Relaxed structures from a DFT study of these cases:
- the reaction MeSO3H → O3SMe* + H* (by O-H scission, opening one of the surface's Si-O bonds; MeSO3H = methanesulfonic acid) on methylated amorphous SiO2 (a model of SiOCH), with 2.8 Si-CH3 and 1.4 OH per nm²
- the reaction OH* + MeSO3H → O3SMe* + H2O (MeSO3H = methanesulfonic acid) on methylated amorphous SiO2 (a model of SiOCH), with 2.8 Si-CH3 and 1.4 OH per nm²
- methanesulfonic acid adsorbed on methylated amorphous SiO2 (a model of SiOCH), with 2.8 Si-CH3 and 1.4 OH per nm²

They can include metastable forms and reference structures, such as a clean host or a free molecule. Learned potentials proposed many of the starting structures, and made any amorphous part.

A slab (C5H22O58SSi29), relaxed in r2SCAN+rVV10 with the first 34 atoms held:
115
Lattice="12.0481 0 0 -0.1842 12.0409 0 0 0 30" pbc="T T F"
H 6.495 8.504 6
H 1.397 2.37 6.221
H 5.891 4.253 6.189
H 11.44 11.547 6.236
O 0.269 11.59 6.618
O 0.771 2.226 6.933
O 8.161 3.645 7.092
H 10.634 4.226 7.212
Si 6.606 3.958 7.436
Si 6.571 8.685 7.449
Si 0.771 0.764 7.654
O 7.192 10.182 7.744
H 2.94 4.14 7.884
Si 9.444 3.98 8.027
O 5.941 2.668 8.148
O 7.549 7.546 8.092
O 5.076 8.57 8.086
O 2.237 0.405 8.21
O 6.488 5.182 8.481
O 9.145 0.083 8.704
O 11.695 0.874 8.784
O 9.067 5.368 8.81
O 3.884 10.753 8.875
O 9.703 2.679 8.951
Si 7.654 6.183 8.968
Si 7.948 10.878 9.001
Si 3.326 0.06 9.347
Si 10.2 1.178 9.301
Si 4.285 9.267 9.312
O 8.806 9.659 9.647
O 2.968 8.441 9.835
O 6.863 11.426 10.101
O 5.329 9.28 10.562
O 2.308 11.819 10.685
Si 3.008 4.296 9.331
O 3.002 5.891 9.465
O 4.476 1.163 9.661
Si 5.363 2.517 9.667
O 4.379 3.746 9.99
O 1.797 3.595 10.153
O 7.313 6.461 10.518
Si 2.852 7.022 10.578
O 6.541 2.639 10.797
O 10.324 1.089 10.906
Si 9.203 9.485 11.214
O 1.414 6.793 11.298
O 10.677 10.033 11.495
O 11.737 3.253 11.567
O 4.145 7.024 11.571
Si 1.312 3.306 11.675
O 9.023 7.972 11.72
Si 7.087 11.468 11.714
Si 10.472 2.331 11.933
O 9.045 3.153 11.883
Si 4.974 8.393 11.917
Si 7.573 2.419 12.028
Si 7.681 7.091 11.952
Si 2.015 0.288 12.14
O 7.924 0.853 12.054
O 8.181 10.362 12.099
O 1.982 1.922 12.214
O 0.318 11.827 12.311
O 6.417 7.964 12.515
O 1.701 4.57 12.644
O 5.862 11.263 12.745
Si 1.167 6.113 12.757
Si 11.456 10.605 12.787
O 3.989 9.217 12.89
O 8.013 5.966 13.037
O 2.777 11.58 13.212
O 0.28 9.348 13.295
O 10.756 1.803 13.43
O 11.708 6.119 13.365
O 7.05 2.771 13.522
H 9.204 3.895 13.725
O 1.94 7.161 13.748
O 10.43 11.231 13.916
Si 3.357 10.267 13.959
Si 1.145 8.467 14.349
Si 5.946 11.255 14.412
Si 10.248 0.682 14.464
O 9.169 4.271 14.615
Si 8.51 5.768 14.578
H 8.261 10.364 14.698
O 8.711 0.98 14.782
H 7.016 9.127 14.767
O 6.173 0.745 14.916
Si 7.33 1.872 14.889
Si 11.313 6.467 14.947
O 2.268 9.488 14.889
O 9.722 6.798 14.966
O 4.527 10.701 14.959
C 7.261 10.148 15.063
O 1.183 0.46 15.152
H 6.233 5.479 15.434
O 0.067 7.851 15.389
C 7.113 6.05 15.734
H 6.846 7.108 15.724
H 11.411 4.162 15.796
O 10.961 0.888 15.948
H 0.888 5.022 16.056
C 11.848 5.12 16.074
H 7.261 10.196 16.155
S 0.42 0.602 16.358
H 11.69 10.362 16.431
C 7.241 2.765 16.484
H 6.346 3.384 16.545
H 8.117 3.378 16.677
H 7.369 5.785 16.76
H 11.56 5.341 17.104
C 0.082 11.067 17.134
O 0.781 1.58 17.328
H 7.164 2.004 17.265
H 1.089 10.753 17.402
H 11.509 11.179 18.02
